Relaxed structures: I-42m Ag2BaGeS4(001) on Fm-3m KCl(100)

2 cells of Ag2BaGeS4(001) on 5 of KCl(100), with [1-10] along [01-3]; the film is strained by +2.4% and +2.4% in the plane and −2.7% along its normal. The learned potential PET-MAD placed the film on the substrate, for up to three pairs of terminations. DFT then relaxed up to 6 Å on each side of the interface, with the rest of the substrate held and the rest of the film rigid, and the same atoms of each slab alone.

The interface (24 Ag, 12 Ba, 30 Cl, 12 Ge, 30 K and 48 S atoms), relaxed in r2SCAN+rVV10:
156
Lattice="4.4126 8.8252 0 -8.8252 4.4126 0 0 0 53.76" pbc="T T F"
Cl -0.002 0.002 6.705
K -2.207 2.208 6.73
Cl -4.415 4.414 6.705
Cl -0.002 4.414 6.705
K -6.62 6.621 6.73
K -2.207 6.621 6.73
K 2.205 6.621 6.73
Cl -4.415 8.827 6.705
Cl -0.002 8.827 6.705
K -2.207 11.033 6.73
Cl -2.204 2.209 9.823
K -8.818 4.418 9.822
K -4.405 4.418 9.822
K 0.007 4.418 9.822
Cl -6.617 6.622 9.823
Cl -2.204 6.622 9.823
Cl 2.209 6.622 9.823
K -4.405 8.83 9.822
K 0.007 8.83 9.822
Cl -2.204 11.035 9.823
Cl 0 0 12.947
K -2.206 2.206 12.947
Cl -4.413 4.413 12.947
Cl 0 4.413 12.947
K -6.619 6.619 12.947
K -2.206 6.619 12.947
K 2.206 6.619 12.947
Cl -4.413 8.825 12.947
Cl 0 8.825 12.947
K -2.206 11.031 12.947
K 0 0 16.067
Cl -2.206 2.206 16.067
K -4.413 4.413 16.067
K 0 4.413 16.067
Cl -6.619 6.619 16.067
Cl -2.206 6.619 16.067
Cl 2.206 6.619 16.067
K -4.413 8.825 16.067
K 0 8.825 16.067
Cl -2.206 11.031 16.067
K -2.212 2.217 19.141
Cl -4.433 4.376 19.104
K -6.59 6.619 19.121
Cl 4.393 8.83 19.123
Cl 0.046 4.437 19.223
K 2.22 6.637 19.208
K -2.232 11.007 19.179
K -2.234 6.594 19.268
Cl -4.429 8.844 19.276
Cl -0.01 8.794 19.284
Cl -2.231 2.236 22.148
K -4.504 4.214 22.147
Cl -6.415 6.592 22.11
K 0.062 0.256 22.172
Cl -2.489 11.077 22.245
K 0.065 4.182 22.345
Cl -2.225 6.255 22.374
K -0.126 9.038 22.499
K -4.322 8.689 22.641
Cl 2.332 7.267 23.284
S 1.788 4.671 25.09
S -1.742 7.998 25.131
S 0.404 1.152 25.216
S -4.628 2.637 25.216
Ag -6.538 4.087 25.224
Ag 0.065 6.387 25.176
Ge 1.148 2.941 26.311
Ba 3.317 7.37 26.313
Ge -1.006 9.7 26.347
Ba -3.153 5.238 26.415
S -5.935 6.638 27.539
S -0.515 3.746 27.59
S 0.663 8.848 27.582
S -2.718 10.451 27.579
Ag -6.545 4.146 28.299
Ag 0.084 6.291 28.254
Ag -4.324 8.534 28.328
Ag -2.135 1.887 28.372
S -0.187 0.232 29.007
S -4.072 3.575 29.003
S 2.537 5.757 29.02
S -2.374 6.869 29.022
Ba 1.186 3.001 30.245
Ge -3.227 5.208 30.242
Ge 3.392 7.415 30.242
Ba -1.021 9.62 30.245
S -1.565 4.382 31.478
S -4.886 6.038 31.481
S 1.732 8.244 31.481
S -3.771 11.001 31.478
Ag -2.127 1.904 32.189
Ag -6.536 4.109 32.191
Ag 0.082 6.316 32.191
Ag -4.334 8.523 32.189
S 0.353 1.34 32.903
S -4.607 2.458 32.899
S 2.012 4.665 32.899
S -1.853 7.959 32.903
Ge 1.186 3.002 34.133
Ba -3.227 5.208 34.136
Ba 3.392 7.414 34.136
Ge -1.021 9.621 34.133
S -0.474 3.832 35.371
S -5.977 6.588 35.369
S 0.642 8.794 35.369
S -2.68 10.451 35.371
Ag -2.124 1.903 36.082
Ag -6.54 4.11 36.08
Ag 0.079 6.316 36.08
Ag -4.33 8.522 36.082
S -0.194 0.252 36.79
S -4.06 3.546 36.794
S 2.559 5.752 36.794
S -2.401 6.871 36.79
Ba 1.186 3.001 38.027
Ge -3.227 5.208 38.024
Ge 3.392 7.415 38.024
Ba -1.021 9.62 38.027
S -1.565 4.382 39.26
S -4.886 6.038 39.262
S 1.732 8.244 39.262
S -3.771 11.001 39.26
Ag -2.127 1.904 39.971
Ag -6.536 4.109 39.973
Ag 0.082 6.316 39.973
Ag -4.334 8.523 39.971
S 0.353 1.34 40.685
S -4.607 2.458 40.681
S 2.012 4.665 40.681
S -1.853 7.959 40.685
Ge 1.186 3.002 41.915
Ba -3.227 5.208 41.918
Ba 3.392 7.414 41.918
Ge -1.021 9.621 41.915
S -0.483 3.813 43.14
S -5.963 6.608 43.134
S 0.656 8.814 43.134
S -2.69 10.432 43.14
Ag -2.118 1.901 43.906
Ag -6.53 4.11 43.879
Ag 0.089 6.316 43.879
Ag -4.324 8.52 43.906
S -0.124 0.214 44.613
S -4.115 3.586 44.629
S 2.504 5.792 44.629
S -2.331 6.832 44.613
Ba 1.193 2.997 45.711
Ba -1.013 9.616 45.711
Ge -3.219 5.213 45.91
Ge 3.4 7.42 45.91
Ag -2.114 1.91 46.932
Ag -4.32 8.529 46.932
S -1.578 4.232 47.054
S -4.854 6.208 47.056
S 1.764 8.415 47.056
S -3.784 10.851 47.054

The strained slab of I-42m Ag2BaGeS4(001) alone (24 Ag, 12 Ba, 12 Ge and 48 S atoms), relaxed in r2SCAN+rVV10:
96
Lattice="4.4126 8.8252 0 -8.8252 4.4126 0 0 0 35.84" pbc="T T F"
S 0.449 1.244 6.942
S -4.739 2.586 6.949
S -1.755 7.859 6.946
S 1.886 4.793 6.952
Ag -6.556 4.124 7.072
Ag 0.066 6.327 7.077
Ge 1.173 3.011 8.091
Ge -1.034 9.63 8.09
Ba -3.228 5.202 8.291
Ba 3.391 7.412 8.29
S -0.505 3.769 9.389
S -5.959 6.656 9.374
S 0.661 8.868 9.369
S -2.713 10.388 9.39
Ag -2.121 1.895 10.102
Ag -6.536 4.114 10.108
Ag 0.082 6.337 10.113
Ag -4.335 8.518 10.097
S -0.17 0.242 10.864
S -4.082 3.557 10.867
S 2.534 5.766 10.865
S -2.377 6.862 10.863
Ba 1.186 3.001 12.087
Ge -3.227 5.208 12.084
Ge 3.392 7.415 12.084
Ba -1.021 9.62 12.087
S -1.565 4.382 13.32
S -4.886 6.038 13.323
S 1.732 8.244 13.323
S -3.771 11.001 13.32
Ag -2.127 1.904 14.032
Ag -6.536 4.109 14.033
Ag 0.082 6.316 14.033
Ag -4.334 8.523 14.032
S 0.353 1.34 14.745
S -4.607 2.458 14.741
S 2.012 4.665 14.741
S -1.853 7.959 14.745
Ge 1.186 3.002 15.975
Ba -3.227 5.208 15.978
Ba 3.392 7.414 15.978
Ge -1.021 9.621 15.975
S -0.474 3.832 17.213
S -5.977 6.588 17.211
S 0.642 8.794 17.211
S -2.68 10.451 17.213
Ag -2.124 1.903 17.924
Ag -6.54 4.11 17.922
Ag 0.079 6.316 17.922
Ag -4.33 8.522 17.924
S -0.194 0.252 18.632
S -4.06 3.546 18.636
S 2.559 5.752 18.636
S -2.401 6.871 18.632
Ba 1.186 3.001 19.869
Ge -3.227 5.208 19.866
Ge 3.392 7.415 19.866
Ba -1.021 9.62 19.869
S -1.565 4.382 21.102
S -4.886 6.038 21.104
S 1.732 8.244 21.104
S -3.771 11.001 21.102
Ag -2.127 1.904 21.813
Ag -6.536 4.109 21.814
Ag 0.082 6.316 21.814
Ag -4.334 8.523 21.813
S 0.353 1.34 22.527
S -4.607 2.458 22.523
S 2.012 4.665 22.523
S -1.853 7.959 22.527
Ge 1.186 3.002 23.757
Ba -3.227 5.208 23.76
Ba 3.392 7.414 23.76
Ge -1.021 9.621 23.757
S -0.483 3.813 24.982
S -5.963 6.608 24.976
S 0.656 8.814 24.976
S -2.69 10.432 24.982
Ag -2.118 1.901 25.748
Ag -6.53 4.11 25.721
Ag 0.089 6.316 25.721
Ag -4.324 8.52 25.748
S -0.124 0.214 26.455
S -4.115 3.586 26.471
S 2.504 5.792 26.471
S -2.331 6.832 26.455
Ba 1.193 2.997 27.553
Ba -1.013 9.616 27.553
Ge -3.219 5.213 27.752
Ge 3.4 7.42 27.752
Ag -2.114 1.91 28.774
Ag -4.32 8.529 28.774
S -1.578 4.232 28.896
S -4.854 6.208 28.898
S 1.764 8.415 28.898
S -3.784 10.851 28.896
